Relaxed structures: P-62m TaN(10-10) on Fm-3m Pt(111)

6 cells of TaN(10-10) on 13 of Pt(111), with [1-21-9] along [3-41]; the film is strained by −0.3% and −3.4% in the plane and +1.8% along its normal. The learned potential PET-MAD placed the film on the substrate, for up to three pairs of terminations. DFT then relaxed up to 6 Å on each side of the interface, with the rest of the substrate held and the rest of the film rigid, and the same atoms of each slab alone.

The interface (54 N, 78 Pt and 54 Ta atoms), relaxed in r2SCAN+rVV10:
186
Lattice="-2.7828 9.6397 0 -6.9569 -7.2298 0 0 0 40.32" pbc="T T F"
Pt -6.955 -4.012 7.213
Pt -4.172 -4.012 7.213
Pt -8.346 -1.602 7.213
Pt -5.564 -1.602 7.213
Pt -2.781 -1.602 7.213
Pt -6.955 0.808 7.213
Pt -4.172 0.808 7.213
Pt -1.389 0.808 7.213
Pt -8.346 3.218 7.213
Pt -5.564 3.218 7.213
Pt -2.781 3.218 7.213
Pt -4.172 5.628 7.213
Pt -2.781 8.038 7.213
Pt -6.956 -5.623 9.504
Pt -5.565 -3.213 9.504
Pt -6.956 -0.803 9.504
Pt -4.173 -0.803 9.504
Pt -1.391 -0.803 9.504
Pt -8.347 1.607 9.504
Pt -5.565 1.607 9.504
Pt -2.782 1.607 9.504
Pt -6.956 4.017 9.504
Pt -4.173 4.017 9.504
Pt -1.39 4.017 9.504
Pt -5.565 6.427 9.504
Pt -2.782 6.427 9.504
Pt -5.566 -4.82 11.756
Pt -6.957 -2.41 11.756
Pt -4.174 -2.41 11.756
Pt -8.348 0 11.756
Pt -5.566 0 11.756
Pt -2.783 0 11.756
Pt 0 0 11.756
Pt -6.957 2.41 11.756
Pt -4.174 2.41 11.756
Pt -1.391 2.41 11.756
Pt -5.566 4.82 11.756
Pt -2.783 4.82 11.756
Pt -4.174 7.23 11.756
Pt -6.959 -3.998 14.024
Pt -4.17 -3.996 13.97
Pt -8.358 -1.575 14.016
Pt -5.589 -1.583 13.976
Pt -2.777 -1.552 13.998
Pt -6.996 0.84 14.031
Pt -4.19 0.823 13.984
Pt -1.377 0.837 13.992
Pt -5.571 3.227 13.977
Pt -2.785 3.251 13.968
Pt -4.169 5.687 13.986
Pt -2.777 8.083 14.032
Pt -8.362 3.245 14.062
Pt -5.57 -3.185 16.241
Pt -4.236 -0.748 16.232
Pt -5.608 1.657 16.248
Pt -2.767 1.665 16.193
Pt -4.152 4.125 16.187
Pt -5.57 6.532 16.225
Pt -6.98 -0.764 16.29
Pt -1.393 -0.715 16.313
Pt -6.946 4.064 16.252
Pt -1.417 4.067 16.275
Pt -2.799 6.517 16.3
Pt -6.955 -5.578 16.365
Pt -8.357 1.686 16.416
Pt -4.134 2.544 18.381
Pt -5.527 4.927 18.448
Pt -2.944 0.091 18.495
Pt -6.967 -2.428 18.573
Pt -4.235 -2.355 18.553
Pt -8.398 0.038 18.622
Pt -1.4 2.453 18.633
Pt -4.273 7.321 18.644
Pt -5.509 -4.842 18.655
Pt -5.624 0.095 18.662
Pt -2.759 4.894 18.723
Pt -6.953 -7.161 18.815
Pt -6.861 2.468 18.769
Ta -5.803 -3.491 20.812
Ta -7.897 -1.502 20.826
Ta -4.483 2.051 20.799
Ta -6.55 4.101 20.801
Ta -3.016 7.684 20.841
Ta -2.301 0.06 20.852
N -0.236 0.119 21.106
N -3.778 -3.473 21.221
N -2.388 2.114 21.156
N -4.499 4.104 21.215
N -5.864 -1.474 21.274
N -7.938 0.503 21.279
N -5.524 -5.303 21.979
N -7.612 -3.313 21.956
N -2.024 -1.697 22.001
N -4.104 0.302 21.985
N -6.221 2.321 22.002
N -2.745 5.916 21.985
Ta -2.76 3.818 22.346
Ta -4.127 -1.782 22.414
Ta -6.212 0.224 22.413
Ta -0.652 1.834 22.372
Ta -8.294 2.232 22.399
Ta -4.841 5.838 22.388
Ta -4.832 -4.596 23.806
Ta -6.918 -2.591 23.795
Ta -1.348 -0.986 23.828
Ta -3.431 1.023 23.813
Ta -5.523 3.037 23.813
Ta -2.046 6.646 23.807
N -6.912 -6.758 23.884
N -3.429 -3.148 23.913
N -5.518 -1.139 23.925
N -7.604 0.87 23.923
N -2.041 2.48 23.882
N -4.123 4.482 23.898
Ta -4.096 -1.749 25.398
Ta -6.183 0.262 25.401
Ta -0.622 1.866 25.378
Ta -8.274 2.269 25.389
Ta -2.704 3.874 25.38
Ta -4.791 5.88 25.389
N -5.465 -5.252 25.641
N -7.548 -3.245 25.635
N -4.069 0.369 25.648
N -6.158 2.379 25.647
N -2.676 5.99 25.642
N -1.983 -1.643 25.654
N -3.726 -3.455 26.631
N -5.813 -1.447 26.631
N -0.247 0.16 26.631
N -7.9 0.562 26.631
N -2.334 2.168 26.631
N -4.422 4.177 26.631
Ta -5.842 -3.559 26.917
Ta -7.929 -1.55 26.917
Ta -2.364 0.056 26.917
Ta -4.451 2.065 26.917
Ta -6.538 4.073 26.917
Ta -3.059 7.688 26.917
Ta -6.547 -6.383 28.431
N -5.163 -4.944 28.443
N -7.251 -2.936 28.443
Ta -3.069 -2.768 28.431
N -1.685 -1.329 28.443
Ta -5.156 -0.76 28.431
N -3.772 0.679 28.443
Ta -7.243 1.249 28.431
N -5.859 2.687 28.443
Ta -1.677 2.855 28.431
Ta -3.764 4.864 28.431
N -2.381 6.302 28.443
Ta -5.828 -3.547 29.957
Ta -7.915 -1.538 29.957
Ta -2.35 0.068 29.957
Ta -4.437 2.077 29.957
Ta -6.524 4.085 29.957
Ta -3.045 7.7 29.957
N -3.709 -3.434 30.215
N -5.796 -1.426 30.215
N -0.231 0.18 30.215
N -7.883 0.582 30.215
N -2.318 2.189 30.215
N -4.405 4.197 30.215
N -5.433 -5.223 31.29
N -7.52 -3.215 31.29
N -1.954 -1.609 31.29
N -4.042 0.4 31.29
N -6.129 2.408 31.29
N -2.65 6.023 31.29
Ta -4.122 -1.774 31.537
Ta -6.21 0.235 31.537
Ta -0.644 1.841 31.537
Ta -8.296 2.243 31.537
Ta -2.731 3.849 31.537
Ta -4.818 5.858 31.537
N -6.983 -6.838 32.91
N -3.505 -3.223 32.91
N -5.592 -1.215 32.91
N -7.679 0.793 32.91
N -2.114 2.4 32.91
N -4.2 4.408 32.91
Ta -4.806 -4.578 33.06
Ta -6.894 -2.569 33.06
Ta -1.328 -0.963 33.06
Ta -3.415 1.046 33.06
Ta -5.502 3.054 33.06
Ta -2.024 6.669 33.06

The strained slab of P-62m TaN(10-10) alone (54 N and 54 Ta atoms), relaxed in r2SCAN+rVV10:
108
Lattice="-2.7828 9.6397 0 -6.9569 -7.2298 0 0 0 25.6" pbc="T T F"
Ta -5.774 -3.328 6.739
Ta -7.861 -1.32 6.739
Ta -2.296 0.287 6.739
Ta -4.383 2.295 6.739
Ta -6.47 4.304 6.739
Ta -2.992 7.919 6.739
N -3.735 -3.295 6.873
N -5.822 -1.286 6.873
N -0.256 0.32 6.873
N -7.909 0.722 6.873
N -2.343 2.329 6.873
N -4.43 4.337 6.873
N -5.497 -5.127 7.778
N -7.585 -3.119 7.777
N -2.019 -1.512 7.778
N -4.106 0.496 7.778
N -6.193 2.504 7.778
N -2.715 6.119 7.777
Ta -4.111 -1.596 8.149
Ta -6.199 0.412 8.15
Ta -0.633 2.019 8.149
Ta -8.286 2.42 8.149
Ta -2.72 4.027 8.149
Ta -4.807 6.035 8.149
Ta -4.831 -4.433 9.617
Ta -6.918 -2.425 9.617
Ta -1.353 -0.818 9.617
Ta -3.44 1.19 9.617
Ta -5.527 3.198 9.617
Ta -2.048 6.813 9.617
N -6.918 -6.604 9.65
N -3.439 -2.989 9.65
N -5.526 -0.981 9.65
N -7.613 1.027 9.65
N -2.048 2.634 9.65
N -4.135 4.642 9.65
Ta -4.119 -1.607 11.163
Ta -6.206 0.401 11.163
Ta -0.64 2.007 11.163
Ta -8.293 2.409 11.163
Ta -2.727 4.016 11.163
Ta -4.814 6.024 11.163
N -5.486 -5.116 11.424
N -7.573 -3.108 11.424
N -2.008 -1.501 11.424
N -4.095 0.507 11.424
N -6.182 2.516 11.424
N -2.703 6.13 11.424
N -3.747 -3.313 12.401
N -5.834 -1.305 12.401
N -0.268 0.302 12.401
N -7.921 0.703 12.401
N -2.355 2.31 12.401
N -4.442 4.318 12.401
Ta -5.863 -3.417 12.688
Ta -7.95 -1.409 12.688
Ta -2.384 0.198 12.688
Ta -4.471 2.206 12.688
Ta -6.559 4.214 12.688
Ta -3.08 7.829 12.688
Ta -6.568 -6.241 14.202
N -5.184 -4.802 14.214
N -7.271 -2.794 14.214
Ta -3.09 -2.626 14.202
N -1.706 -1.188 14.214
Ta -5.177 -0.618 14.202
N -3.793 0.821 14.214
Ta -7.264 1.39 14.202
N -5.88 2.829 14.214
Ta -1.698 2.997 14.202
Ta -3.785 5.005 14.202
N -2.402 6.444 14.214
Ta -5.849 -3.405 15.728
Ta -7.936 -1.397 15.728
Ta -2.37 0.21 15.728
Ta -4.458 2.218 15.728
Ta -6.545 4.227 15.728
Ta -3.066 7.841 15.728
N -3.73 -3.293 15.985
N -5.817 -1.284 15.985
N -0.252 0.322 15.985
N -7.904 0.724 15.985
N -2.339 2.331 15.985
N -4.426 4.339 15.985
N -5.454 -5.082 17.061
N -7.541 -3.073 17.061
N -1.975 -1.467 17.061
N -4.062 0.541 17.061
N -6.149 2.55 17.061
N -2.671 6.165 17.061
Ta -4.143 -1.632 17.307
Ta -6.23 0.376 17.307
Ta -0.665 1.983 17.307
Ta -8.317 2.384 17.307
Ta -2.752 3.991 17.307
Ta -4.839 5.999 17.307
N -7.004 -6.696 18.681
N -3.526 -3.082 18.681
N -5.613 -1.073 18.681
N -7.7 0.935 18.681
N -2.134 2.542 18.681
N -4.221 4.55 18.681
Ta -4.827 -4.436 18.831
Ta -6.914 -2.428 18.831
Ta -1.349 -0.821 18.831
Ta -3.436 1.187 18.831
Ta -5.523 3.196 18.831
Ta -2.044 6.81 18.831

The interface (54 N, 78 Pt and 54 Ta atoms), relaxed in r2SCAN+rVV10:
186
Lattice="-2.7828 9.6397 0 -6.9569 -7.2298 0 0 0 40.32" pbc="T T F"
Pt -6.955 -4.012 7.338
Pt -4.172 -4.012 7.338
Pt -8.346 -1.602 7.338
Pt -5.564 -1.602 7.338
Pt -2.781 -1.602 7.338
Pt -6.955 0.808 7.338
Pt -4.172 0.808 7.338
Pt -1.389 0.808 7.338
Pt -8.346 3.218 7.338
Pt -5.564 3.218 7.338
Pt -2.781 3.218 7.338
Pt -4.172 5.628 7.338
Pt -2.781 8.038 7.338
Pt -6.956 -5.623 9.63
Pt -5.565 -3.213 9.63
Pt -6.956 -0.803 9.63
Pt -4.173 -0.803 9.63
Pt -1.391 -0.803 9.63
Pt -8.347 1.607 9.63
Pt -5.565 1.607 9.63
Pt -2.782 1.607 9.63
Pt -6.956 4.017 9.63
Pt -4.173 4.017 9.63
Pt -1.39 4.017 9.63
Pt -5.565 6.427 9.63
Pt -2.782 6.427 9.63
Pt -5.566 -4.82 11.881
Pt -6.957 -2.41 11.881
Pt -4.174 -2.41 11.881
Pt -8.348 0 11.881
Pt -5.566 0 11.881
Pt -2.783 0 11.881
Pt 0 0 11.881
Pt -6.957 2.41 11.881
Pt -4.174 2.41 11.881
Pt -1.391 2.41 11.881
Pt -5.566 4.82 11.881
Pt -2.783 4.82 11.881
Pt -4.174 7.23 11.881
Pt -6.949 -3.982 14.11
Pt -4.15 -4.015 14.091
Pt -8.332 -1.559 14.122
Pt -5.543 -1.566 14.148
Pt -2.808 -1.557 14.145
Pt -6.945 0.83 14.138
Pt -1.417 0.826 14.099
Pt -8.352 3.216 14.099
Pt -5.549 3.206 14.148
Pt -2.771 3.238 14.126
Pt -4.176 5.668 14.118
Pt -4.185 0.819 14.211
Pt -2.785 8.062 14.15
Pt -6.977 -5.635 16.311
Pt -5.479 -3.186 16.325
Pt -6.975 3.999 16.335
Pt -4.206 4.097 16.346
Pt -6.884 -0.775 16.421
Pt -1.422 -0.746 16.415
Pt -8.322 1.587 16.428
Pt -2.78 1.689 16.448
Pt -1.333 4.114 16.36
Pt -2.801 6.514 16.42
Pt -5.541 6.563 16.396
Pt -5.553 1.615 16.506
Pt -4.117 -0.745 16.607
Pt -5.606 -4.912 18.552
Pt -1.332 2.637 18.612
Pt -2.895 4.857 18.553
Pt -5.795 5.051 18.572
Pt -2.869 9.535 18.61
Pt -6.567 -2.459 18.662
Pt -8.166 -0.261 18.743
Pt -7.099 2.363 18.809
Pt -4.413 2.667 18.782
Pt -3.5 -1.996 18.949
Pt -5.384 0.127 18.904
Pt -2.741 0.498 19.047
Pt -3.699 7.268 19.665
Ta -4.889 -3.457 20.696
Ta -6.863 -1.223 20.902
Ta -0.851 0.717 20.905
Ta -2.901 2.657 20.889
Ta -5.185 4.328 20.882
N -5.393 0.118 21.031
Ta -8.627 1.047 20.98
N -7.173 2.44 20.996
N -6.425 -5.094 21.067
N -3.479 -2.037 21.074
N -1.63 4.126 21.132
N -3.969 5.815 21.136
Ta -3.886 -0.392 22.334
Ta -5.919 1.652 22.435
Ta -4.591 7.28 22.422
Ta -7.287 -3.898 22.549
Ta -7.955 3.722 22.508
Ta -2.463 5.311 22.548
N -1.728 -0.201 22.593
N -3.766 1.784 22.61
N -2.426 7.448 22.713
N -5.145 -3.795 22.765
N -7.28 -1.784 22.826
N -5.847 3.801 22.757
N -6.949 -5.656 23.743
N -3.46 -2.012 23.729
N -5.519 -0.023 23.728
N -7.631 1.989 23.731
N -2.082 3.584 23.778
N -4.178 5.621 23.777
Ta -2.112 1.463 23.943
Ta -7.649 -0.097 24.018
Ta -4.178 3.479 23.998
Ta -2.805 9.115 23.96
Ta -5.551 -2.114 24.054
Ta -6.257 5.513 24.055
Ta -6.286 -4.965 25.527
N -4.892 -3.515 25.54
N -6.975 -1.493 25.54
Ta -2.798 -1.337 25.52
N -1.414 0.108 25.499
N -9.068 0.524 25.518
Ta -4.88 0.662 25.521
N -3.494 2.099 25.509
Ta -6.977 2.67 25.524
N -5.582 4.106 25.535
Ta -1.409 4.284 25.541
Ta -3.496 6.303 25.539
Ta -5.581 -2.139 27.036
Ta -7.668 -0.131 27.036
Ta -2.103 1.476 27.036
Ta -4.189 3.484 27.036
Ta -6.277 5.492 27.036
Ta -2.798 9.107 27.036
N -6.943 -5.651 27.323
N -3.465 -2.036 27.323
N -5.552 -0.028 27.323
N -7.639 1.98 27.323
N -2.073 3.587 27.323
N -4.16 5.595 27.323
N -5.204 -3.843 28.286
N -7.291 -1.835 28.286
N -1.725 -0.229 28.286
N -3.812 1.78 28.286
N -5.899 3.788 28.286
N -2.421 7.403 28.286
Ta -7.316 -3.95 28.582
Ta -3.838 -0.335 28.582
Ta -5.925 1.673 28.582
Ta -8.012 3.681 28.582
Ta -2.446 5.288 28.582
Ta -4.533 7.296 28.582
N -6.627 -5.323 30.115
Ta -4.546 -3.161 30.08
N -3.148 -1.708 30.115
Ta -6.633 -1.152 30.08
N -5.235 0.3 30.115
Ta -1.067 0.454 30.08
Ta -8.72 0.856 30.08
N -7.322 2.308 30.115
Ta -3.154 2.462 30.08
N -1.757 3.915 30.115
Ta -5.241 4.471 30.08
N -3.844 5.923 30.115
Ta -7.271 -3.906 31.628
Ta -3.793 -0.291 31.628
Ta -5.88 1.718 31.628
Ta -7.967 3.726 31.628
Ta -2.402 5.332 31.628
Ta -4.489 7.341 31.628
N -5.153 -3.791 31.969
N -7.239 -1.783 31.969
N -1.674 -0.176 31.969
N -3.761 1.832 31.969
N -5.848 3.84 31.969
N -2.37 7.455 31.969
N -6.852 -5.556 32.952
Ta -5.42 -1.976 32.952
N -3.374 -1.941 32.952
Ta -7.507 0.032 32.952
N -5.461 0.067 32.952
Ta -1.942 1.639 32.952
Ta -9.594 2.04 32.952
N -7.548 2.075 32.952
Ta -4.029 3.647 32.952
N -1.982 3.682 32.952
Ta -6.116 5.655 32.952
N -4.07 5.69 32.952

The strained slab of P-62m TaN(10-10) alone (54 N and 54 Ta atoms), relaxed in r2SCAN+rVV10:
108
Lattice="-2.7828 9.6397 0 -6.9569 -7.2298 0 0 0 25.6" pbc="T T F"
Ta -4.499 -3.11 6.847
Ta -6.586 -1.101 6.847
Ta -1.02 0.505 6.847
Ta -8.673 0.907 6.847
Ta -3.107 2.513 6.847
Ta -5.194 4.522 6.847
N -6.65 -5.345 6.915
N -3.171 -1.73 6.915
N -5.258 0.278 6.915
N -7.345 2.286 6.915
N -1.78 3.893 6.915
N -3.867 5.901 6.915
Ta -7.326 -3.962 8.304
Ta -3.848 -0.348 8.304
Ta -5.935 1.661 8.304
Ta -8.022 3.669 8.304
Ta -2.456 5.276 8.304
Ta -4.543 7.284 8.304
N -5.174 -3.817 8.594
N -7.261 -1.808 8.594
N -1.696 -0.202 8.594
N -3.783 1.807 8.594
N -5.87 3.815 8.594
N -2.391 7.43 8.594
N -6.929 -5.639 9.634
N -3.45 -2.024 9.634
N -5.537 -0.016 9.634
N -7.624 1.993 9.634
N -2.059 3.599 9.634
N -4.146 5.608 9.634
Ta -5.559 -2.126 9.883
Ta -7.646 -0.118 9.883
Ta -2.081 1.489 9.883
Ta -4.168 3.497 9.883
Ta -6.255 5.506 9.883
Ta -2.776 9.12 9.883
Ta -6.266 -4.953 11.411
N -4.876 -3.507 11.4
N -6.963 -1.499 11.4
Ta -2.788 -1.338 11.411
N -1.397 0.108 11.4
N -9.05 0.51 11.4
Ta -4.875 0.671 11.411
N -3.484 2.116 11.4
Ta -6.962 2.679 11.411
N -5.571 4.125 11.4
Ta -1.396 4.286 11.411
Ta -3.483 6.294 11.411
Ta -5.566 -2.134 12.913
Ta -7.653 -0.125 12.913
Ta -2.088 1.481 12.913
Ta -4.175 3.489 12.913
Ta -6.262 5.498 12.913
Ta -2.784 9.113 12.913
N -6.929 -5.646 13.201
N -3.45 -2.031 13.201
N -5.537 -0.023 13.201
N -7.624 1.986 13.201
N -2.059 3.592 13.201
N -4.146 5.601 13.201
N -5.189 -3.838 14.163
N -7.276 -1.83 14.163
N -1.711 -0.223 14.163
N -3.798 1.785 14.163
N -5.885 3.794 14.163
N -2.406 7.408 14.163
Ta -7.302 -3.945 14.459
Ta -3.823 -0.33 14.459
Ta -5.91 1.678 14.459
Ta -7.997 3.687 14.459
Ta -2.432 5.293 14.459
Ta -4.519 7.302 14.459
N -6.612 -5.318 15.993
Ta -4.531 -3.155 15.957
N -3.134 -1.703 15.993
Ta -6.618 -1.147 15.957
N -5.221 0.306 15.993
Ta -1.053 0.46 15.957
Ta -8.705 0.861 15.957
N -7.308 2.314 15.993
Ta -3.14 2.468 15.957
N -1.742 3.92 15.993
Ta -5.227 4.476 15.957
N -3.829 5.929 15.993
Ta -7.257 -3.9 17.506
Ta -3.778 -0.285 17.506
Ta -5.865 1.723 17.506
Ta -7.952 3.731 17.506
Ta -2.387 5.338 17.506
Ta -4.474 7.346 17.506
N -5.138 -3.786 17.846
N -7.225 -1.777 17.846
N -1.659 -0.171 17.846
N -3.746 1.837 17.846
N -5.834 3.846 17.846
N -2.355 7.461 17.846
N -6.838 -5.551 18.829
Ta -5.405 -1.971 18.83
N -3.359 -1.936 18.829
Ta -7.493 0.037 18.83
N -5.446 0.072 18.829
Ta -1.927 1.644 18.83
Ta -9.58 2.046 18.83
N -7.533 2.081 18.829
Ta -4.014 3.652 18.83
N -1.968 3.687 18.829
Ta -6.101 5.661 18.83
N -4.055 5.696 18.829

The interface (54 N, 78 Pt and 54 Ta atoms), relaxed in r2SCAN+rVV10:
186
Lattice="-2.7828 9.6397 0 -6.9569 -7.2298 0 0 0 40.32" pbc="T T F"
Pt -6.955 -4.012 7.098
Pt -4.172 -4.012 7.098
Pt -8.346 -1.602 7.098
Pt -5.564 -1.602 7.098
Pt -2.781 -1.602 7.098
Pt -6.955 0.808 7.098
Pt -4.172 0.808 7.098
Pt -1.389 0.808 7.098
Pt -8.346 3.218 7.098
Pt -5.564 3.218 7.098
Pt -2.781 3.218 7.098
Pt -4.172 5.628 7.098
Pt -2.781 8.038 7.098
Pt -6.956 -5.623 9.389
Pt -5.565 -3.213 9.389
Pt -6.956 -0.803 9.389
Pt -4.173 -0.803 9.389
Pt -1.391 -0.803 9.389
Pt -8.347 1.607 9.389
Pt -5.565 1.607 9.389
Pt -2.782 1.607 9.389
Pt -6.956 4.017 9.389
Pt -4.173 4.017 9.389
Pt -1.39 4.017 9.389
Pt -5.565 6.427 9.389
Pt -2.782 6.427 9.389
Pt -5.566 -4.82 11.641
Pt -6.957 -2.41 11.641
Pt -4.174 -2.41 11.641
Pt -8.348 0 11.641
Pt -5.566 0 11.641
Pt -2.783 0 11.641
Pt 0 0 11.641
Pt -6.957 2.41 11.641
Pt -4.174 2.41 11.641
Pt -1.391 2.41 11.641
Pt -5.566 4.82 11.641
Pt -2.783 4.82 11.641
Pt -4.174 7.23 11.641
Pt -2.762 -1.577 13.843
Pt -6.998 -3.99 13.92
Pt -4.194 -3.999 13.896
Pt -8.389 -1.587 13.917
Pt -5.592 -1.616 13.867
Pt -6.97 0.835 13.859
Pt -4.18 0.848 13.867
Pt -1.404 0.826 13.906
Pt -8.363 3.242 13.89
Pt -2.795 3.228 13.918
Pt -5.578 3.269 13.889
Pt -4.157 5.644 13.889
Pt -2.782 8.063 13.928
Pt -4.167 -0.769 16.018
Pt -7.03 -0.777 16.092
Pt -5.533 1.667 16.094
Pt -5.534 6.486 16.071
Pt -6.967 -5.591 16.157
Pt -5.665 -3.223 16.193
Pt -1.409 -0.717 16.218
Pt -2.825 1.642 16.223
Pt -8.331 1.684 16.201
Pt -6.943 4.046 16.188
Pt -4.15 4.101 16.198
Pt -1.421 4.113 16.235
Pt -2.788 6.545 16.272
Pt -4.153 -2.362 18.188
Pt -5.639 -0.075 18.16
Pt -1.363 2.447 18.384
Pt -6.559 2.474 18.474
Pt -5.562 5.018 18.457
Pt -4.191 7.438 18.507
Pt -5.5 -4.91 18.556
Pt -0.103 0.066 18.574
Pt -8.23 0.309 18.631
Pt -2.255 5.109 18.56
Pt -3.084 0.294 18.665
Pt -3.951 2.887 18.685
Pt -6.499 -2.272 19.477
N -5.362 -5.543 20.538
N -3.937 -0.042 20.509
N -6.151 2.04 20.48
N -2.59 5.55 20.548
N -4.657 7.549 20.5
Ta -7.378 -5.657 20.727
N -7.431 -3.621 20.669
Ta -3.963 -2.069 20.734
Ta -6.021 -0.011 20.734
Ta -8.17 1.975 20.702
Ta -4.614 5.527 20.722
Ta -2.519 3.525 20.76
N -7.488 0.533 22.224
Ta -3.301 0.672 22.25
N -1.914 2.101 22.242
N -9.579 2.527 22.228
Ta -5.405 2.696 22.21
N -4.003 4.11 22.241
N -6.062 6.149 22.216
Ta -1.913 6.322 22.238
Ta -3.989 8.298 22.225
Ta -6.714 -2.898 22.318
N -5.343 -1.428 22.265
Ta -7.451 4.715 22.27
Ta -3.976 -2.115 23.774
Ta -6.075 -0.104 23.771
Ta -0.519 1.481 23.768
Ta -8.17 1.893 23.757
Ta -2.605 3.487 23.773
Ta -4.682 5.502 23.764
N -6.055 2.006 24.029
N -2.569 5.609 24.035
N -4.651 7.617 24.037
N -7.451 -3.63 24.069
N -3.962 -0.005 24.056
N -8.146 4.003 24.052
N -5.704 -1.817 25.017
N -7.794 0.191 25.014
N -2.229 1.792 25.024
N -4.315 3.803 25.019
N -6.398 5.81 25.015
N -2.922 9.424 25.018
Ta -5.728 -3.93 25.301
Ta -7.815 -1.92 25.3
Ta -2.247 -0.316 25.3
Ta -4.339 1.695 25.3
Ta -6.425 3.701 25.294
Ta -2.943 7.316 25.294
N -7.128 -3.291 26.808
Ta -5.036 -1.132 26.809
N -3.649 0.324 26.808
Ta -7.123 0.876 26.809
N -5.736 2.332 26.808
Ta -1.558 2.483 26.809
Ta -9.21 2.885 26.809
N -7.823 4.341 26.808
Ta -3.645 4.491 26.809
N -2.258 5.947 26.808
Ta -5.732 6.5 26.809
N -4.345 7.956 26.808
Ta -5.717 -3.918 28.34
Ta -7.804 -1.91 28.34
Ta -2.238 -0.303 28.34
Ta -4.325 1.705 28.34
Ta -6.412 3.713 28.34
Ta -2.934 7.328 28.34
N -5.688 -1.802 28.6
N -7.775 0.206 28.6
N -2.209 1.813 28.6
N -4.296 3.821 28.6
N -6.384 5.83 28.6
N -2.905 9.444 28.6
N -7.415 -3.595 29.635
N -3.937 0.02 29.635
N -6.024 2.029 29.635
N -8.111 4.037 29.635
N -2.546 5.643 29.635
N -4.633 7.652 29.635
Ta -3.977 -2.112 29.844
Ta -6.064 -0.104 29.844
Ta -0.498 1.503 29.844
Ta -8.151 1.904 29.844
Ta -2.585 3.511 29.844
Ta -4.672 5.519 29.844
N -5.403 -1.506 31.339
N -7.49 0.503 31.339
N -1.924 2.109 31.339
N -9.577 2.511 31.339
N -4.011 4.118 31.339
N -6.098 6.126 31.339
Ta -6.792 -2.945 31.488
Ta -3.314 0.67 31.488
Ta -5.401 2.678 31.488
Ta -7.488 4.686 31.488
Ta -1.922 6.293 31.488
Ta -4.009 8.301 31.488
Ta -7.37 -5.634 32.763
Ta -3.892 -2.019 32.763
Ta -5.979 -0.011 32.763
Ta -8.066 1.997 32.763
Ta -2.501 3.604 32.763
Ta -4.588 5.612 32.763
N -7.53 -3.713 33.191
N -4.051 -0.098 33.191
N -6.138 1.91 33.191
N -8.226 3.919 33.191
N -2.66 5.525 33.191
N -4.747 7.533 33.191

The strained slab of P-62m TaN(10-10) alone (54 N and 54 Ta atoms), relaxed in r2SCAN+rVV10:
108
Lattice="-2.7828 9.6397 0 -6.9569 -7.2298 0 0 0 25.92" pbc="T T F"
N -7.685 -3.899 6.495
N -4.207 -0.284 6.495
N -6.294 1.724 6.495
N -8.381 3.732 6.495
N -2.815 5.339 6.495
N -4.903 7.347 6.495
Ta -3.961 -2.118 7.048
Ta -6.048 -0.109 7.048
Ta -0.482 1.497 7.048
Ta -8.135 1.899 7.048
Ta -2.57 3.506 7.048
Ta -4.657 5.514 7.048
Ta -6.864 -3.054 8.273
Ta -3.385 0.561 8.273
Ta -5.473 2.57 8.273
Ta -7.56 4.578 8.273
Ta -1.994 6.185 8.273
Ta -4.081 8.193 8.273
N -5.486 -1.617 8.484
N -7.573 0.391 8.485
N -2.007 1.998 8.484
N -9.66 2.4 8.484
N -4.095 4.006 8.484
N -6.182 6.015 8.484
Ta -4.046 -2.207 9.943
Ta -6.133 -0.199 9.943
Ta -0.567 1.407 9.943
Ta -8.22 1.809 9.943
Ta -2.655 3.416 9.943
Ta -4.742 5.424 9.943
N -7.472 -3.679 10.138
N -3.993 -0.064 10.138
N -6.08 1.944 10.138
N -8.167 3.953 10.138
N -2.602 5.559 10.138
N -4.689 7.567 10.138
N -5.76 -1.902 11.181
N -7.847 0.106 11.181
N -2.281 1.713 11.181
N -4.368 3.721 11.181
N -6.455 5.73 11.181
N -2.977 9.344 11.181
Ta -5.78 -4.009 11.443
Ta -7.867 -2 11.443
Ta -2.302 -0.394 11.443
Ta -4.389 1.614 11.443
Ta -6.476 3.623 11.443
Ta -2.997 7.238 11.443
N -7.178 -3.368 12.959
Ta -5.087 -1.21 12.96
N -3.7 0.246 12.959
Ta -7.174 0.799 12.96
N -5.787 2.255 12.959
Ta -1.608 2.405 12.96
Ta -9.261 2.807 12.96
N -7.874 4.263 12.959
Ta -3.695 4.413 12.96
N -2.309 5.87 12.959
Ta -5.782 6.422 12.96
N -4.396 7.878 12.959
Ta -5.768 -3.996 14.49
Ta -7.855 -1.988 14.49
Ta -2.289 -0.381 14.49
Ta -4.376 1.627 14.49
Ta -6.463 3.635 14.49
Ta -2.985 7.25 14.49
N -5.739 -1.88 14.751
N -7.826 0.129 14.751
N -2.26 1.735 14.751
N -4.347 3.743 14.751
N -6.434 5.752 14.751
N -2.956 9.367 14.751
N -7.466 -3.672 15.786
N -3.988 -0.058 15.786
N -6.075 1.951 15.786
N -8.162 3.959 15.786
N -2.596 5.566 15.786
N -4.684 7.574 15.786
Ta -4.028 -2.19 15.995
Ta -6.115 -0.182 15.995
Ta -0.549 1.425 15.995
Ta -8.202 1.827 15.995
Ta -2.636 3.433 15.995
Ta -4.723 5.442 15.995
N -5.454 -1.583 17.489
N -7.541 0.425 17.489
N -1.975 2.032 17.489
N -9.628 2.433 17.489
N -4.062 4.04 17.489
N -6.149 6.048 17.489
Ta -6.843 -3.023 17.639
Ta -3.365 0.592 17.639
Ta -5.452 2.6 17.639
Ta -7.539 4.608 17.639
Ta -1.973 6.215 17.639
Ta -4.06 8.223 17.639
Ta -3.943 -2.097 18.914
Ta -6.03 -0.089 18.914
Ta -0.464 1.518 18.914
Ta -8.117 1.919 18.914
Ta -2.551 3.526 18.914
Ta -4.638 5.534 18.914
N -7.581 -3.791 19.342
N -4.102 -0.176 19.342
N -6.189 1.832 19.342
N -8.277 3.841 19.342
N -2.711 5.447 19.342
N -4.798 7.456 19.342
